Relaxed surfaces of Ta2FeNiGe2 (Pmn21)

Miller indices refer to the conventional cell with roughly a = 3.7 Å, b = 6.3 Å, c = 7.1 Å. A slab's termination, or an adsorbate's site, needn't be the most stable one. Unless it was free, the lattice is the bulk crystal's, which may come from another functional.

A (112) slab (12 Fe, 24 Ge, 12 Ni and 24 Ta atoms), relaxed in RPBE with the first 24 atoms held:
72
Lattice="10.4758 0 0 -4.9986 13.7789 0 0 0 21.0139" pbc="T T F"
Ge 4.651 0.12 9.935
Ni 1.058 2.955 9.871
Ge 7.389 7.009 9.935
Ni 3.797 9.844 9.871
Ge 3.344 3.608 9.98
Ge 6.082 10.497 9.98
Ta 5.02 5.714 10.181
Ta -2.717 12.603 10.181
Ta 8.886 1.942 10.312
Ta 1.149 8.831 10.312
Fe -0.798 6.602 10.479
Fe 1.941 13.491 10.479
Ni 7.662 4.68 10.572
Ni -0.075 11.569 10.572
Ta 5.689 2.436 10.772
Ta 1.816 5.682 10.849
Ta -2.048 9.325 10.772
Ta 4.555 12.572 10.849
Ge 0.777 0.846 11.044
Ge 3.516 7.735 11.044
Fe 3.063 1.517 11.143
Ge -0.528 4.292 11.108
Fe 5.802 8.406 11.143
Ge 2.21 11.181 11.108
Ge 0.81 2.823 7.362
Ge 4.762 5.958 7.36
Ge 3.549 9.713 7.362
Ge -2.975 12.847 7.36
Fe 7.225 6.025 7.735
Fe -0.513 12.915 7.735
Ni 9.052 2.193 7.792
Ni 1.314 9.082 7.792
Ta 2.435 4.818 8.003
Ta 5.174 11.708 8.003
Ni 4.868 3.539 8.14
Ni -2.869 10.428 8.14
Ta 6.198 1.103 8.178
Ta -1.539 7.992 8.178
Ta 2.967 1.452 8.416
Ge 7.215 3.584 8.406
Ge 0.817 6.82 8.374
Ta 5.706 8.341 8.416
Ge -0.522 10.473 8.406
Ge 3.556 13.709 8.374
Ta -0.839 4.797 8.525
Ta 1.9 11.686 8.525
Fe 0.451 0.56 8.592
Fe 3.189 7.45 8.592
Ni 3.675 3.896 12.377
Ni 6.413 10.785 12.377
Ta 7.606 6.725 12.515
Ta -0.131 13.614 12.515
Ge 6.074 4.556 12.618
Ge -1.663 11.446 12.618
Ge 7.32 0.917 12.704
Ta 1.064 2.895 12.693
Ge -0.417 7.806 12.704
Ta 3.803 9.785 12.693
Ta 8.405 3.296 12.891
Ta 0.668 10.186 12.891
Fe 9.745 0.882 12.966
Ni -0.227 5.475 13.036
Fe 2.007 7.772 12.966
Ni 2.511 12.364 13.036
Ta 4.376 6.532 13.057
Ta -3.361 13.422 13.057
Fe 5.45 2.296 13.313
Fe -2.287 9.185 13.313
Ge 2.077 5.284 13.678
Ge 4.816 12.173 13.678
Ge 3.212 1.625 13.777
Ge 5.951 8.514 13.777

A (112) slab (12 Fe, 24 Ge, 12 Ni and 24 Ta atoms), relaxed in RPBE with the first 36 atoms held:
72
Lattice="10.4758 0 0 -4.9986 13.7789 0 0 0 21.0139" pbc="T T F"
Ge 0.81 2.823 6.112
Ge 4.762 5.958 6.11
Ge 3.549 9.713 6.112
Ge -2.975 12.847 6.11
Ni 9.052 2.193 6.542
Fe 7.225 6.025 6.485
Ni 1.314 9.082 6.542
Fe -0.513 12.915 6.485
Ta 2.435 4.818 6.753
Ta 5.174 11.708 6.753
Ta 6.198 1.103 6.928
Ni 4.868 3.539 6.89
Ta -1.539 7.992 6.928
Ni -2.869 10.428 6.89
Ge 0.817 6.82 7.124
Ge 3.556 13.709 7.124
Ta 2.967 1.452 7.166
Ge 7.215 3.584 7.156
Ta 5.706 8.341 7.166
Ge -0.522 10.473 7.156
Fe 0.451 0.56 7.342
Ta -0.839 4.797 7.275
Fe 3.189 7.45 7.342
Ta 1.9 11.686 7.275
Ni 1.058 2.955 8.621
Ni 3.797 9.844 8.621
Ge 4.651 0.12 8.685
Ge 3.344 3.608 8.73
Ge 7.389 7.009 8.685
Ge 6.082 10.497 8.73
Ta 5.02 5.714 8.931
Ta -2.717 12.603 8.931
Ta 8.886 1.942 9.062
Ta 1.149 8.831 9.062
Fe -0.798 6.602 9.229
Fe 1.941 13.491 9.229
Ni 7.589 4.655 9.321
Ni -0.149 11.544 9.321
Ta 5.815 2.482 9.474
Ta 1.795 5.735 9.517
Ta -1.922 9.372 9.474
Ta 4.534 12.624 9.517
Ge 0.802 0.888 9.619
Ge 3.541 7.778 9.619
Ge -0.513 4.286 9.776
Ge 2.226 11.175 9.776
Fe 3.141 1.532 10.017
Fe 5.88 8.421 10.017
Ni 3.671 3.957 11.102
Ni 6.41 10.846 11.102
Ta 7.579 6.742 11.268
Ta -0.158 13.632 11.268
Ta 1.068 2.886 11.406
Ge 6.061 4.573 11.404
Ta 3.807 9.776 11.406
Ge -1.676 11.462 11.404
Ge 7.299 0.921 11.509
Ge -0.438 7.811 11.509
Fe 9.75 0.901 11.585
Ta 8.408 3.305 11.593
Fe 2.013 7.791 11.585
Ta 0.671 10.194 11.593
Ni -0.254 5.46 11.72
Ta 4.344 6.587 11.708
Ni 2.484 12.349 11.72
Ta -3.393 13.477 11.708
Fe 5.393 2.308 12.008
Fe -2.345 9.198 12.008
Ge 2.049 5.325 12.356
Ge 4.787 12.214 12.356
Ge 3.18 1.63 12.59
Ge 5.918 8.519 12.59

A (112) slab with N added as an adsorbate (12 Fe, 24 Ge, 1 N, 12 Ni and 24 Ta atoms, net moment 0.4 μB), relaxed in RPBE with the first 38 atoms held:
73
Lattice="10.4758 0 0 -4.9986 13.7789 0 0 0 21.0139" pbc="T T F"
Ge 3.212 1.625 5.987
Ge 5.951 8.514 5.987
Ge 2.077 5.284 6.086
Ge 4.816 12.173 6.086
Fe 5.45 2.296 6.451
Fe -2.287 9.185 6.451
Ni -0.227 5.475 6.728
Ta 4.376 6.532 6.707
Ni 2.511 12.364 6.728
Ta -3.361 13.422 6.707
Fe 9.745 0.882 6.798
Fe 2.007 7.772 6.798
Ta 8.405 3.296 6.873
Ta 0.668 10.186 6.873
Ge 7.32 0.917 7.06
Ta 1.064 2.895 7.071
Ge 6.074 4.556 7.146
Ge -0.417 7.806 7.06
Ta 3.803 9.785 7.071
Ge -1.663 11.446 7.146
Ta 7.606 6.725 7.249
Ta -0.131 13.614 7.249
Ni 3.675 3.896 7.387
Ni 6.413 10.785 7.387
Fe 3.063 1.517 8.621
Fe 5.802 8.406 8.621
Ge 0.777 0.846 8.72
Ge -0.528 4.292 8.656
Ge 3.516 7.735 8.72
Ge 2.21 11.181 8.656
Ta 1.816 5.682 8.915
Ta 4.555 12.572 8.915
Ta 5.689 2.436 8.992
Ta -2.048 9.325 8.992
Ni 7.662 4.68 9.192
Ni -0.075 11.569 9.192
Fe -0.798 6.602 9.285
Fe 1.941 13.491 9.285
Ta 0.994 8.808 9.347
Ta 8.742 1.874 9.352
Ta -2.743 12.562 9.526
Ta 5.004 5.669 9.554
Ge 3.347 3.58 9.663
Ge 6.087 10.466 9.656
Ge 4.59 0.066 9.775
Ge 7.339 6.97 9.782
Ni 1.022 2.928 9.888
Ni 3.763 9.823 9.886
Fe 3.213 7.455 11.14
Fe 0.437 0.509 11.15
Ge 7.194 3.442 11.241
Ge 0.897 6.807 11.243
Ta 1.874 11.654 11.236
Ta 2.958 1.454 11.307
Ta 5.667 8.332 11.294
Ge -0.548 10.396 11.325
Ta -0.863 4.803 11.403
Ge 3.544 13.673 11.393
Ta 6.148 0.992 11.579
Ni 4.852 3.528 11.577
Ta -1.522 7.83 11.62
Ni -2.9 10.364 11.566
Ta 2.403 4.742 11.703
Ta 5.184 11.659 11.69
Ni 9.066 2.157 11.897
Fe 6.982 5.826 11.87
Ni 1.314 9.05 11.92
Fe -0.537 12.842 11.957
Ge 0.811 2.765 12.408
Ge 4.657 5.924 12.391
Ge 3.539 9.694 12.383
Ge -2.975 12.8 12.356
N -1.752 6.118 12.591

A (112) slab with N added as an adsorbate (12 Fe, 24 Ge, 1 N, 12 Ni and 24 Ta atoms), relaxed in RPBE with the first 36 atoms held:
73
Lattice="10.4758 0 0 -4.9986 13.7789 0 0 0 21.0139" pbc="T T F"
Ge 0.81 2.823 6.112
Ge 4.762 5.958 6.11
Ge 3.549 9.713 6.112
Ge -2.975 12.847 6.11
Ni 9.052 2.193 6.542
Fe 7.225 6.025 6.485
Ni 1.314 9.082 6.542
Fe -0.513 12.915 6.485
Ta 2.435 4.818 6.753
Ta 5.174 11.708 6.753
Ta 6.198 1.103 6.928
Ni 4.868 3.539 6.89
Ta -1.539 7.992 6.928
Ni -2.869 10.428 6.89
Ge 0.817 6.82 7.124
Ge 3.556 13.709 7.124
Ta 2.967 1.452 7.166
Ge 7.215 3.584 7.156
Ta 5.706 8.341 7.166
Ge -0.522 10.473 7.156
Fe 0.451 0.56 7.342
Ta -0.839 4.797 7.275
Fe 3.189 7.45 7.342
Ta 1.9 11.686 7.275
Ni 1.058 2.955 8.621
Ni 3.797 9.844 8.621
Ge 4.651 0.12 8.685
Ge 3.344 3.608 8.73
Ge 7.389 7.009 8.685
Ge 6.082 10.497 8.73
Ta 5.02 5.714 8.931
Ta -2.717 12.603 8.931
Ta 8.886 1.942 9.062
Ta 1.149 8.831 9.062
Fe -0.798 6.602 9.229
Fe 1.941 13.491 9.229
Ni 7.608 4.653 9.321
Ni -0.146 11.553 9.309
Ta 5.818 2.482 9.464
Ta 1.819 5.748 9.527
Ta -1.925 9.383 9.458
Ta 4.54 12.627 9.515
Ge 0.804 0.888 9.621
Ge 3.546 7.81 9.658
Ge -0.493 4.295 9.778
Ge 2.22 11.166 9.798
Fe 3.148 1.531 10.016
Fe 5.917 8.411 10.019
Ni 3.707 3.944 11.091
Ni 6.437 10.853 11.102
Ta 7.596 6.73 11.264
Ta -0.118 13.632 11.26
Ta 1.095 2.882 11.399
Ge 6.108 4.548 11.4
Ge -0.424 7.829 11.351
Ge -1.665 11.479 11.393
Ge 7.326 0.991 11.454
Ta 3.843 9.83 11.519
Fe 9.776 0.931 11.609
Ta 8.471 3.338 11.623
Ni 2.562 12.472 11.646
Ni -0.189 5.491 11.718
Ta 4.399 6.533 11.673
Fe 2.016 7.686 11.695
Ta 0.702 10.193 11.693
Ta -3.371 13.494 11.715
Fe 5.409 2.305 12.019
Fe -2.315 9.197 12.013
Ge 2.094 5.269 12.382
Ge 4.834 12.244 12.359
Ge 3.21 1.628 12.594
Ge 5.955 8.481 12.596
N 2.233 9.389 12.599

A (112) slab (12 Fe, 24 Ge, 12 Ni and 24 Ta atoms), relaxed in RPBE with the first 38 atoms held:
72
Lattice="10.4758 0 0 -4.9986 13.7789 0 0 0 21.0139" pbc="T T F"
Ge 3.212 1.625 5.987
Ge 5.951 8.514 5.987
Ge 2.077 5.284 6.086
Ge 4.816 12.173 6.086
Fe 5.45 2.296 6.451
Fe -2.287 9.185 6.451
Ni -0.227 5.475 6.728
Ta 4.376 6.532 6.707
Ni 2.511 12.364 6.728
Ta -3.361 13.422 6.707
Fe 9.745 0.882 6.798
Fe 2.007 7.772 6.798
Ta 8.405 3.296 6.873
Ta 0.668 10.186 6.873
Ge 7.32 0.917 7.06
Ta 1.064 2.895 7.071
Ge 6.074 4.556 7.146
Ge -0.417 7.806 7.06
Ta 3.803 9.785 7.071
Ge -1.663 11.446 7.146
Ta 7.606 6.725 7.249
Ta -0.131 13.614 7.249
Ni 3.675 3.896 7.387
Ni 6.413 10.785 7.387
Fe 3.063 1.517 8.621
Fe 5.802 8.406 8.621
Ge 0.777 0.846 8.72
Ge -0.528 4.292 8.656
Ge 3.516 7.735 8.72
Ge 2.21 11.181 8.656
Ta 1.816 5.682 8.915
Ta 4.555 12.572 8.915
Ta 5.689 2.436 8.992
Ta -2.048 9.325 8.992
Ni 7.662 4.68 9.192
Ni -0.075 11.569 9.192
Fe -0.798 6.602 9.285
Fe 1.941 13.491 9.285
Ta 8.739 1.898 9.365
Ta 1 8.787 9.365
Ta 5.001 5.672 9.523
Ta -2.737 12.563 9.521
Ge 3.346 3.578 9.652
Ge 6.086 10.468 9.652
Ge 4.598 0.065 9.783
Ge 7.335 6.956 9.781
Ni 1.022 2.932 9.888
Ni 3.764 9.822 9.886
Fe 0.442 0.531 11.154
Ta -0.838 4.771 11.238
Fe 3.178 7.422 11.154
Ta 1.897 11.665 11.237
Ta 2.959 1.45 11.301
Ge 7.209 3.545 11.348
Ta 5.69 8.34 11.298
Ge 0.814 6.799 11.394
Ge -0.531 10.44 11.351
Ge 3.555 13.687 11.392
Ta 6.179 1.056 11.549
Ta -1.56 7.948 11.545
Ni 4.849 3.515 11.561
Ni -2.889 10.395 11.562
Ta 2.445 4.775 11.684
Ta 5.186 11.664 11.685
Ni 9.069 2.175 11.907
Ni 1.326 9.066 11.905
Fe 7.21 5.989 11.981
Fe -0.519 12.886 11.994
Ge 4.761 5.933 12.35
Ge 0.817 2.8 12.386
Ge 3.55 9.692 12.383
Ge -2.974 12.82 12.35
